Relaxed surfaces of YNi3P2 (Pmmn)

Miller indices refer to the conventional cell with roughly a = 10.6 Å, b = 3.7 Å, c = 12.3 Å. A slab's termination, or an adsorbate's site, needn't be the most stable one. Unless it was free, the lattice is the bulk crystal's, which may come from another functional.

A (312) slab (72 Ni, 48 P and 24 Y atoms), relaxed in r2SCAN:
144
Lattice="14.3621 0 0 -5.9137 14.182 0 0 0 23.9269" pbc="T T F"
P 4.731 12.912 7.625
P 6.909 8.046 7.708
P 9.832 10.415 7.824
Y 6.881 10.886 7.94
P 8.809 3.04 8.006
P 11.653 5.444 8.081
Ni -1.266 3.749 8.22
Y 8.842 5.845 8.179
P 0.165 8.076 8.226
Ni 10.163 1.014 8.344
Ni 1.648 6.441 8.257
Ni 3.57 1.123 8.382
Ni 7.524 1.378 8.375
Y -2.605 8.324 8.378
Ni 6.792 3.763 8.504
Y 3.672 4.161 8.46
Ni 5.779 6.318 8.486
Ni 8.844 8.642 8.548
Ni 4.89 8.678 8.46
Ni 3.832 11.058 8.492
Ni 2.7 13.238 8.488
Ni 6.492 13.872 8.484
Y 0.647 1.3 8.611
Ni -4.97 12.396 8.613
P 0.784 4.369 8.712
Y -0.346 13.213 8.742
P 5.462 1.998 8.832
Ni -0.186 10.239 8.85
Ni -2.676 11.291 8.758
P 12.221 1.826 8.894
Ni 10.709 3.555 8.906
P 3.638 6.971 8.94
Ni -0.75 6.121 8.987
P 1.695 11.345 9.029
Ni 2.026 8.915 9.114
P -3.166 13.465 9.128
P 8.712 0.706 10.038
P 7.711 12.718 9.993
P 6.81 5.221 10.097
P 4.983 10.147 10.105
Ni 11.168 5.805 10.256
P 9.739 7.583 10.322
Ni 8.402 3.078 10.445
Ni 1.69 3.25 10.411
Ni -0.291 8.343 10.45
P -1.737 10.187 10.452
Y 4.847 12.974 10.538
Y 6.873 8.007 10.595
Ni 13.109 0.649 10.742
Ni 5.54 3.485 10.659
Ni 4.66 5.929 10.725
Y 9.72 10.49 10.725
Ni 6.606 1.174 10.752
Ni 10.682 1.779 10.759
Ni 3.806 8.358 10.817
Ni 1.779 13.024 10.821
Y -1.21 3.631 10.939
Y 1.608 6.2 10.914
Ni 2.832 10.737 10.853
Ni 6.841 10.899 10.923
Ni -4.666 13.524 10.88
Ni -2.2 12.457 10.991
Y 3.601 1.242 11.076
P 10.276 3.981 11.24
Ni 8.701 5.739 11.196
P 3.486 4.111 11.335
P -1.262 6.508 11.267
P 0.73 1.5 11.425
Ni -2.721 8.334 11.401
P 1.626 8.997 11.43
Ni 0.033 11.147 11.465
P -0.319 13.514 11.572
P 6.796 2.841 12.355
P 11.661 0.672 12.502
Ni 6.444 5.207 12.461
P 4.852 7.357 12.497
Ni 9.199 8.02 12.525
P 2.991 12.243 12.591
P 7.739 9.847 12.66
Ni -2.224 10.615 12.731
P -3.799 12.373 12.686
Y 8.79 0.93 12.851
Ni 8.677 3.897 12.936
Ni 11.144 2.83 13.047
Ni -0.363 5.455 13.004
Y 4.869 10.154 13.013
Y 7.687 12.724 12.988
Ni 4.698 3.33 13.106
Ni 3.645 5.617 13.074
Ni 2.671 7.996 13.11
Ni 1.709 0.393 13.167
Ni 5.785 0.999 13.175
Ni 13.644 1.523 13.185
Y 11.12 5.865 13.202
Ni 1.817 10.425 13.202
Y -0.395 8.347 13.332
Ni 0.937 12.869 13.268
Y 1.63 3.38 13.389
P 8.214 6.167 13.475
Ni 6.768 8.012 13.476
Ni 4.787 13.105 13.516
Ni -1.925 13.276 13.482
P -3.262 8.772 13.605
Ni 9.671 10.549 13.671
P 1.494 6.207 13.822
P -0.333 11.134 13.83
P 3.679 1.466 13.889
P -1.234 3.636 13.934
P 9.643 2.889 14.799
Ni 4.451 7.44 14.813
P 4.783 5.009 14.898
Ni 7.227 10.233 14.94
P 0.17 0.347 15.033
P 2.839 9.384 14.987
Ni -4.232 12.8 15.021
P 6.929 0.174 15.095
Ni 6.663 6.116 15.077
Y 6.823 3.142 15.185
Ni 9.153 5.064 15.169
P 5.694 11.985 15.215
Y 11.744 0.872 15.316
Ni 11.447 3.958 15.314
Ni -0.015 2.482 15.443
Ni 3.777 3.116 15.439
Ni 2.646 5.296 15.434
Ni -2.367 7.713 15.379
Ni 0.699 10.037 15.441
Ni -0.315 12.591 15.423
Ni 8.821 1.049 15.545
Ni 1.588 7.676 15.467
Y 9.083 8.03 15.549
Y 2.805 12.194 15.467
Ni 4.866 0.795 15.552
Ni 2.228 1.158 15.583
P 6.312 8.278 15.701
Ni 4.829 9.914 15.67
Y -2.365 10.509 15.748
Ni 7.743 12.606 15.707
P 9.186 10.911 15.846
P -2.332 13.314 15.921
Y -0.404 5.469 15.987
P 11.007 5.94 16.103
P -0.431 8.308 16.219
P 1.746 3.443 16.302

A (312) slab with N added as an adsorbate (1 N, 72 Ni, 48 P and 24 Y atoms), relaxed in r2SCAN with the first 72 atoms held:
145
Lattice="14.3621 0 0 -5.9137 14.182 0 0 0 23.9269" pbc="T T F"
P 4.731 12.912 6.375
P 6.909 8.046 6.458
P 9.832 10.415 6.574
Y 6.881 10.886 6.69
P 8.809 3.04 6.756
P 11.653 5.444 6.831
Y 8.842 5.845 6.929
Ni -1.266 3.749 6.97
Ni 1.648 6.441 7.007
P 0.165 8.076 6.976
Ni 10.163 1.014 7.094
Ni 3.57 1.123 7.132
Ni 7.524 1.378 7.125
Y -2.605 8.324 7.128
Y 3.672 4.161 7.21
Ni 5.779 6.318 7.236
Ni 4.89 8.678 7.21
Ni 3.832 11.058 7.242
Ni 2.7 13.238 7.238
Ni 6.492 13.872 7.234
Ni 6.792 3.763 7.254
Ni 8.844 8.642 7.298
Y 0.647 1.3 7.361
Ni -4.97 12.396 7.363
P 0.784 4.369 7.462
Ni -2.676 11.291 7.508
Y -0.346 13.213 7.492
P 12.221 1.826 7.644
P 5.462 1.998 7.582
Ni -0.186 10.239 7.6
Ni 10.709 3.555 7.656
Ni -0.75 6.121 7.737
P 3.638 6.971 7.69
P 1.695 11.345 7.779
Ni 2.026 8.915 7.864
P -3.166 13.465 7.878
P 7.711 12.718 8.743
P 8.712 0.706 8.788
P 6.81 5.221 8.847
P 4.983 10.147 8.855
Ni 11.168 5.805 9.006
P 9.739 7.583 9.072
Ni 8.402 3.078 9.195
Ni 1.69 3.25 9.161
Ni -0.291 8.343 9.2
P -1.737 10.187 9.202
Y 6.873 8.007 9.345
Y 4.847 12.974 9.288
Ni 5.54 3.485 9.409
Ni 13.109 0.649 9.492
Ni 6.606 1.174 9.502
Ni 10.682 1.779 9.509
Ni 4.66 5.929 9.475
Y 9.72 10.49 9.475
Ni 3.806 8.358 9.567
Ni 2.832 10.737 9.603
Ni 1.779 13.024 9.571
Ni -4.666 13.524 9.63
Y -1.21 3.631 9.689
Y 1.608 6.2 9.664
Ni 6.841 10.899 9.673
Ni -2.2 12.457 9.741
Y 3.601 1.242 9.826
Ni 8.701 5.739 9.946
P 10.276 3.981 9.99
P -1.262 6.508 10.017
P 3.486 4.111 10.085
P 0.73 1.5 10.175
Ni -2.721 8.334 10.151
P 1.626 8.997 10.18
Ni 0.033 11.147 10.215
P -0.319 13.514 10.322
P 6.796 2.833 11.095
P 11.676 0.676 11.249
Ni 6.447 5.207 11.199
P 4.847 7.358 11.244
Ni 9.201 8.026 11.276
P 2.986 12.233 11.337
P 7.743 9.842 11.403
P -3.796 12.373 11.436
Ni -2.222 10.617 11.482
Y 8.808 0.906 11.629
Ni 8.659 3.899 11.689
Y 4.87 10.165 11.748
Y 7.676 12.72 11.731
Ni 11.11 2.823 11.813
Ni -0.377 5.452 11.756
Ni 3.642 5.62 11.827
Ni 1.717 0.391 11.913
Ni 5.779 1.01 11.925
Ni 13.666 1.52 11.931
Ni 4.695 3.343 11.853
Y 11.113 5.872 11.948
Ni 2.666 7.989 11.854
Ni 1.816 10.421 11.954
Ni 0.939 12.887 12.037
Y 1.629 3.391 12.132
Y -0.397 8.35 12.081
P 8.205 6.179 12.215
Ni 6.761 8.006 12.219
Ni -1.912 13.271 12.229
Ni 4.788 13.098 12.325
P -3.255 8.772 12.354
Ni 9.684 10.543 12.41
P 3.67 1.477 12.628
P 1.481 6.208 12.568
P -0.335 11.144 12.584
P -1.253 3.626 12.695
P 9.581 2.953 13.552
Ni 4.443 7.461 13.564
P 4.76 5.037 13.667
P 2.837 9.361 13.722
Ni 7.261 10.19 13.684
P 6.846 0.249 13.835
P 0.201 0.339 13.761
Ni 6.656 6.122 13.827
Ni -4.235 12.789 13.768
Y 6.776 3.168 13.94
Ni 9.122 5.108 13.927
P 5.795 11.851 13.901
N 4.058 13.951 13.978
Y 11.774 0.941 14.132
Ni 11.407 3.984 14.053
Ni -2.355 7.721 14.127
Ni 0.021 2.475 14.174
Ni 3.764 3.134 14.188
Ni 2.626 5.306 14.187
Ni 1.588 7.667 14.226
Ni 0.695 10.031 14.18
Ni -0.326 12.616 14.179
Ni 4.802 0.825 14.324
Ni 8.761 1.104 14.294
Ni 2.237 1.159 14.339
Y 9.098 8.023 14.309
Y 2.8 12.226 14.279
Ni 4.826 9.9 14.425
P 6.317 8.267 14.451
Y -2.364 10.51 14.503
Ni 7.752 12.597 14.459
P 9.201 10.898 14.59
Y -0.417 5.468 14.734
P -2.346 13.304 14.694
P 11.001 5.955 14.859
P -0.425 8.31 14.977
P 1.74 3.452 15.061

A (312) slab with O added as an adsorbate (72 Ni, 1 O, 48 P and 24 Y atoms), relaxed in r2SCAN with the first 72 atoms held:
145
Lattice="14.3621 0 0 -5.9137 14.182 0 0 0 23.9269" pbc="T T F"
P 4.731 12.912 6.375
P 6.909 8.046 6.458
P 9.832 10.415 6.574
Y 6.881 10.886 6.69
P 8.809 3.04 6.756
P 11.653 5.444 6.831
Y 8.842 5.845 6.929
Ni -1.266 3.749 6.97
Ni 1.648 6.441 7.007
P 0.165 8.076 6.976
Ni 10.163 1.014 7.094
Ni 3.57 1.123 7.132
Ni 7.524 1.378 7.125
Y -2.605 8.324 7.128
Y 3.672 4.161 7.21
Ni 5.779 6.318 7.236
Ni 4.89 8.678 7.21
Ni 3.832 11.058 7.242
Ni 2.7 13.238 7.238
Ni 6.492 13.872 7.234
Ni 6.792 3.763 7.254
Ni 8.844 8.642 7.298
Y 0.647 1.3 7.361
Ni -4.97 12.396 7.363
P 0.784 4.369 7.462
Ni -2.676 11.291 7.508
Y -0.346 13.213 7.492
P 12.221 1.826 7.644
P 5.462 1.998 7.582
Ni -0.186 10.239 7.6
Ni 10.709 3.555 7.656
Ni -0.75 6.121 7.737
P 3.638 6.971 7.69
P 1.695 11.345 7.779
Ni 2.026 8.915 7.864
P -3.166 13.465 7.878
P 7.711 12.718 8.743
P 8.712 0.706 8.788
P 6.81 5.221 8.847
P 4.983 10.147 8.855
Ni 11.168 5.805 9.006
P 9.739 7.583 9.072
Ni 8.402 3.078 9.195
Ni 1.69 3.25 9.161
Ni -0.291 8.343 9.2
P -1.737 10.187 9.202
Y 6.873 8.007 9.345
Y 4.847 12.974 9.288
Ni 5.54 3.485 9.409
Ni 13.109 0.649 9.492
Ni 6.606 1.174 9.502
Ni 10.682 1.779 9.509
Ni 4.66 5.929 9.475
Y 9.72 10.49 9.475
Ni 3.806 8.358 9.567
Ni 2.832 10.737 9.603
Ni 1.779 13.024 9.571
Ni -4.666 13.524 9.63
Y -1.21 3.631 9.689
Y 1.608 6.2 9.664
Ni 6.841 10.899 9.673
Ni -2.2 12.457 9.741
Y 3.601 1.242 9.826
Ni 8.701 5.739 9.946
P 10.276 3.981 9.99
P -1.262 6.508 10.017
P 3.486 4.111 10.085
P 0.73 1.5 10.175
Ni -2.721 8.334 10.151
P 1.626 8.997 10.18
Ni 0.033 11.147 10.215
P -0.319 13.514 10.322
P 6.794 2.845 11.094
Ni 6.437 5.223 11.208
P 4.85 7.349 11.246
P 11.655 0.663 11.276
Ni 9.203 8.021 11.276
P 7.746 9.837 11.401
P 2.999 12.257 11.36
P -3.79 12.374 11.438
Ni -2.219 10.617 11.484
Y 8.781 0.935 11.605
Ni 8.668 3.898 11.683
Y 4.861 10.133 11.739
Y 7.717 12.725 11.716
Ni 11.13 2.81 11.817
Ni -0.371 5.456 11.754
Ni 3.632 5.622 11.829
Ni 1.71 0.399 11.919
Ni 5.783 1.014 11.912
Ni 13.634 1.511 11.937
Ni 4.694 3.346 11.853
Ni 2.665 8.004 11.864
Y 11.117 5.866 11.953
Ni 1.832 10.445 11.954
Ni 0.949 12.881 12.033
Y 1.62 3.386 12.139
Y -0.392 8.357 12.082
P 8.212 6.168 12.225
Ni 6.768 8.007 12.227
Ni 4.844 13.045 12.173
Ni -1.92 13.279 12.236
P -3.256 8.77 12.355
Ni 9.679 10.545 12.419
P 3.672 1.479 12.636
P 1.485 6.215 12.573
P -0.335 11.149 12.583
P -1.247 3.634 12.686
P 9.606 2.912 13.524
Ni 4.445 7.457 13.563
P 4.761 5.03 13.662
P 2.834 9.431 13.742
Ni 7.255 10.205 13.677
P 6.885 0.247 13.795
P 0.149 0.35 13.777
Ni 6.653 6.12 13.826
P 5.776 11.912 13.81
Ni -4.232 12.803 13.77
Y 6.799 3.154 13.926
Ni 9.144 5.073 13.923
Ni 11.429 3.948 14.066
Ni -2.357 7.713 14.129
Y 11.585 0.71 14.234
Ni -0.04 2.481 14.196
Ni 3.762 3.132 14.187
Ni 2.624 5.303 14.189
Ni 1.602 7.697 14.212
Ni 0.707 10.061 14.189
Ni -0.304 12.621 14.172
Ni 4.835 0.821 14.315
Ni 2.209 1.172 14.329
Y 9.092 8.027 14.306
Ni 8.765 1.129 14.422
Ni 4.837 9.926 14.41
Y 2.974 12.417 14.379
Ni 7.754 12.59 14.45
P 6.312 8.27 14.453
Y -2.361 10.513 14.5
P 9.206 10.903 14.593
Y -0.408 5.483 14.734
P -2.328 13.314 14.676
P 11.012 5.936 14.849
P 1.724 3.442 15.044
P -0.42 8.328 14.964
O 3.983 14.079 15.269
